Relaxed surfaces of Zr5Cd4Cu (P4/n)

Miller indices refer to the conventional cell with roughly a = 7.0 Å, c = 8.6 Å. A slab's termination, or an adsorbate's site, needn't be the most stable one. Unless it was free, the lattice is the bulk crystal's, which may come from another functional.

A (001) slab (16 Cd, 4 Cu and 20 Zr atoms), relaxed in r2SCAN:
40
Lattice="7.1331 0 0 0 7.1331 0 0 0 29.8403" pbc="T T F"
Cd 6.116 0.396 7.544
Cd 4.583 3.171 7.544
Cd 0.396 4.583 7.544
Cd 3.171 6.116 7.544
Cu 1.783 1.783 8.046
Zr 5.35 5.35 9.642
Zr 3.931 1.063 9.668
Zr 6.768 2.503 9.668
Zr 2.503 3.931 9.668
Zr 1.063 6.768 9.668
Zr 1.783 1.783 11.833
Zr 6.048 0.339 11.909
Zr 4.651 3.228 11.909
Zr 0.339 4.651 11.909
Zr 3.228 6.048 11.909
Cu 5.35 5.35 13.78
Cd 3.83 1.108 14.06
Cd 6.869 2.459 14.06
Cd 2.459 3.83 14.06
Cd 1.108 6.869 14.06
Cd 6.025 0.264 15.78
Cd 4.674 3.303 15.78
Cd 0.264 4.674 15.78
Cd 3.303 6.025 15.78
Cu 1.783 1.783 16.06
Zr 3.905 1.085 17.931
Zr 6.794 2.482 17.931
Zr 2.482 3.905 17.931
Zr 1.085 6.794 17.931
Zr 5.35 5.35 18.008
Zr 6.07 0.365 20.173
Zr 1.783 1.783 20.199
Zr 4.63 3.202 20.173
Zr 0.365 4.63 20.173
Zr 3.202 6.07 20.173
Cu 5.35 5.35 21.794
Cd 3.962 1.017 22.296
Cd 6.737 2.55 22.296
Cd 2.55 3.962 22.296
Cd 1.017 6.737 22.296

A (001) slab with H added as an adsorbate (16 Cd, 4 Cu, 1 H and 20 Zr atoms), relaxed in r2SCAN with the first 20 atoms held:
41
Lattice="7.1331 0 0 0 7.1331 0 0 0 29.8403" pbc="T T F"
Cd 6.116 0.396 6.294
Cd 4.583 3.171 6.294
Cd 0.396 4.583 6.294
Cd 3.171 6.116 6.294
Cu 1.783 1.783 6.796
Zr 3.931 1.063 8.418
Zr 6.768 2.503 8.418
Zr 2.503 3.931 8.418
Zr 5.35 5.35 8.392
Zr 1.063 6.768 8.418
Zr 1.783 1.783 10.583
Zr 6.048 0.339 10.659
Zr 4.651 3.228 10.659
Zr 0.339 4.651 10.659
Zr 3.228 6.048 10.659
Cu 5.35 5.35 12.53
Cd 3.83 1.108 12.81
Cd 6.869 2.459 12.81
Cd 2.459 3.83 12.81
Cd 1.108 6.869 12.81
Cd 6.025 0.258 14.518
Cd 4.677 3.312 14.519
Cd 0.261 4.672 14.523
Cd 3.307 6.025 14.522
Cu 1.786 1.787 14.802
Zr 3.916 1.083 16.663
Zr 6.799 2.488 16.671
Zr 2.491 3.905 16.675
Zr 1.08 6.793 16.654
Zr 5.348 5.351 16.762
Zr 6.101 0.387 18.875
Zr 1.828 1.804 18.907
Zr 3.154 6.059 18.866
Zr 4.689 3.2 18.988
Zr 0.321 4.579 18.988
H 5.992 4.046 20.391
Cu 5.212 5.537 20.559
Cd 4.014 0.922 21.023
Cd 2.551 3.987 21.044
Cd 1.066 6.725 21.025
Cd 6.917 2.264 21.122

A (001) slab with H added as an adsorbate (16 Cd, 4 Cu, 1 H and 20 Zr atoms), relaxed in r2SCAN with the first 20 atoms held:
41
Lattice="7.1331 0 0 0 7.1331 0 0 0 29.8403" pbc="T T F"
Cd 6.116 0.396 6.294
Cd 4.583 3.171 6.294
Cd 0.396 4.583 6.294
Cd 3.171 6.116 6.294
Cu 1.783 1.783 6.796
Zr 3.931 1.063 8.418
Zr 6.768 2.503 8.418
Zr 2.503 3.931 8.418
Zr 5.35 5.35 8.392
Zr 1.063 6.768 8.418
Zr 1.783 1.783 10.583
Zr 6.048 0.339 10.659
Zr 4.651 3.228 10.659
Zr 0.339 4.651 10.659
Zr 3.228 6.048 10.659
Cu 5.35 5.35 12.53
Cd 3.83 1.108 12.81
Cd 6.869 2.459 12.81
Cd 2.459 3.83 12.81
Cd 1.108 6.869 12.81
Cd 6.027 0.259 14.521
Cd 4.672 3.307 14.52
Cd 0.258 4.678 14.52
Cd 3.309 6.022 14.514
Cu 1.789 1.784 14.797
Zr 6.799 2.492 16.641
Zr 3.9 1.07 16.657
Zr 2.496 3.918 16.672
Zr 1.09 6.781 16.662
Zr 5.332 5.355 16.76
Zr 6.115 0.415 18.863
Zr 1.779 1.764 18.948
Zr 4.635 3.145 18.874
Zr 0.378 4.617 18.903
Zr 3.19 6.089 19.003
Cu 5.38 5.345 20.477
Cd 4 1.121 21.039
Cd 6.699 2.608 21.039
Cd 2.475 3.875 21.025
H 3.861 5.797 21.017
Cd 0.849 6.711 21.041

A (001) slab with H added as an adsorbate (16 Cd, 4 Cu, 1 H and 20 Zr atoms), relaxed in r2SCAN with the first 20 atoms held:
41
Lattice="7.1331 0 0 0 7.1331 0 0 0 29.8403" pbc="T T F"
Cd 6.116 0.396 6.294
Cd 4.583 3.171 6.294
Cd 0.396 4.583 6.294
Cd 3.171 6.116 6.294
Cu 1.783 1.783 6.796
Zr 3.931 1.063 8.418
Zr 6.768 2.503 8.418
Zr 2.503 3.931 8.418
Zr 5.35 5.35 8.392
Zr 1.063 6.768 8.418
Zr 1.783 1.783 10.583
Zr 6.048 0.339 10.659
Zr 4.651 3.228 10.659
Zr 0.339 4.651 10.659
Zr 3.228 6.048 10.659
Cu 5.35 5.35 12.53
Cd 3.83 1.108 12.81
Cd 6.869 2.459 12.81
Cd 2.459 3.83 12.81
Cd 1.108 6.869 12.81
Cd 6.026 0.264 14.515
Cd 4.673 3.303 14.515
Cd 0.264 4.673 14.515
Cd 3.303 6.026 14.515
Cu 1.783 1.783 14.804
Zr 3.9 1.089 16.658
Zr 6.8 2.477 16.658
Zr 2.477 3.9 16.658
Zr 5.35 5.35 16.722
Zr 1.089 6.8 16.658
Zr 6.061 0.363 18.892
Zr 4.639 3.203 18.892
Zr 0.363 4.639 18.892
Zr 3.203 6.061 18.892
Zr 1.783 1.783 19.112
Cu 5.35 5.35 20.525
Cd 4.052 0.916 21.039
Cd 6.648 2.651 21.039
Cd 2.651 4.052 21.039
Cd 0.916 6.648 21.039
H 1.783 1.783 21.226

A (001) slab with OH added as an adsorbate (16 Cd, 4 Cu, 1 H, 1 O and 20 Zr atoms), relaxed in r2SCAN with the first 20 atoms held:
42
Lattice="7.1331 0 0 0 7.1331 0 0 0 29.8403" pbc="T T F"
Cd 6.116 0.396 6.294
Cd 4.583 3.171 6.294
Cd 0.396 4.583 6.294
Cd 3.171 6.116 6.294
Cu 1.783 1.783 6.796
Zr 3.931 1.063 8.418
Zr 6.768 2.503 8.418
Zr 2.503 3.931 8.418
Zr 5.35 5.35 8.392
Zr 1.063 6.768 8.418
Zr 1.783 1.783 10.583
Zr 6.048 0.339 10.659
Zr 4.651 3.228 10.659
Zr 0.339 4.651 10.659
Zr 3.228 6.048 10.659
Cu 5.35 5.35 12.53
Cd 3.83 1.108 12.81
Cd 6.869 2.459 12.81
Cd 2.459 3.83 12.81
Cd 1.108 6.869 12.81
Cd 6.024 0.269 14.529
Cd 4.677 3.298 14.53
Cd 0.257 4.673 14.52
Cd 3.312 6.027 14.517
Cu 1.786 1.784 14.801
Zr 3.909 1.082 16.71
Zr 6.794 2.482 16.703
Zr 2.486 3.896 16.659
Zr 1.09 6.806 16.66
Zr 5.349 5.354 16.755
Zr 0.376 4.633 18.849
Zr 6.121 0.34 18.938
Zr 4.593 3.23 18.932
Zr 3.192 6.068 18.862
Zr 1.782 1.788 18.995
Cu 5.357 5.353 20.52
Cd 4.025 0.96 21.016
Cd 6.686 2.636 21.029
Cd 2.6 3.915 21.18
Cd 0.963 6.762 21.187
O 1.736 5.304 22.681
H 2.387 5.669 23.29

A (001) slab with OH added as an adsorbate (16 Cd, 4 Cu, 1 H, 1 O and 20 Zr atoms), relaxed in r2SCAN with the first 20 atoms held:
42
Lattice="7.1331 0 0 0 7.1331 0 0 0 29.8403" pbc="T T F"
Cd 6.116 0.396 6.294
Cd 4.583 3.171 6.294
Cd 0.396 4.583 6.294
Cd 3.171 6.116 6.294
Cu 1.783 1.783 6.796
Zr 3.931 1.063 8.418
Zr 6.768 2.503 8.418
Zr 2.503 3.931 8.418
Zr 5.35 5.35 8.392
Zr 1.063 6.768 8.418
Zr 1.783 1.783 10.583
Zr 6.048 0.339 10.659
Zr 4.651 3.228 10.659
Zr 0.339 4.651 10.659
Zr 3.228 6.048 10.659
Cu 5.35 5.35 12.53
Cd 3.83 1.108 12.81
Cd 6.869 2.459 12.81
Cd 2.459 3.83 12.81
Cd 1.108 6.869 12.81
Cd 6.02 0.256 14.523
Cd 4.675 3.304 14.519
Cd 0.254 4.681 14.514
Cd 3.307 6.028 14.525
Cu 1.794 1.772 14.789
Zr 6.788 2.476 16.648
Zr 3.911 1.073 16.712
Zr 2.494 3.897 16.653
Zr 1.087 6.792 16.674
Zr 5.344 5.35 16.77
Zr 0.358 4.615 18.832
Zr 6.108 0.402 18.92
Zr 1.787 1.781 18.864
Zr 3.165 6.005 18.936
Zr 4.635 3.203 18.965
Cu 5.392 5.399 20.509
Cd 3.953 0.911 21.015
Cd 0.985 6.706 21.013
Cd 6.664 2.65 21.18
Cd 2.625 3.946 21.185
O 1.053 3.337 22.653
H 1.337 2.664 23.28

A (001) slab with OH added as an adsorbate (16 Cd, 4 Cu, 1 H, 1 O and 20 Zr atoms), relaxed in r2SCAN with the first 20 atoms held:
42
Lattice="7.1331 0 0 0 7.1331 0 0 0 29.8403" pbc="T T F"
Cd 6.116 0.396 6.294
Cd 4.583 3.171 6.294
Cd 0.396 4.583 6.294
Cd 3.171 6.116 6.294
Cu 1.783 1.783 6.796
Zr 3.931 1.063 8.418
Zr 6.768 2.503 8.418
Zr 2.503 3.931 8.418
Zr 5.35 5.35 8.392
Zr 1.063 6.768 8.418
Zr 1.783 1.783 10.583
Zr 6.048 0.339 10.659
Zr 4.651 3.228 10.659
Zr 0.339 4.651 10.659
Zr 3.228 6.048 10.659
Cu 5.35 5.35 12.53
Cd 3.83 1.108 12.81
Cd 6.869 2.459 12.81
Cd 2.459 3.83 12.81
Cd 1.108 6.869 12.81
Cd 6.031 0.273 14.53
Cd 4.676 3.299 14.519
Cd 0.265 4.674 14.524
Cd 3.3 6.028 14.518
Cu 1.779 1.777 14.818
Zr 3.901 1.079 16.687
Zr 6.793 2.484 16.705
Zr 2.476 3.907 16.675
Zr 5.354 5.352 16.725
Zr 1.079 6.791 16.712
Zr 4.637 3.21 18.841
Zr 6.039 0.324 18.933
Zr 3.211 6.064 18.872
Zr 1.802 1.816 18.969
Zr 0.357 4.655 18.957
Cu 5.35 5.335 20.733
Cd 3.939 1.085 21.017
Cd 6.73 2.466 21.027
Cd 1.059 6.785 21.03
Cd 2.457 3.954 21.144
O 4.287 4.622 22.256
H 4.1 5.3 22.916
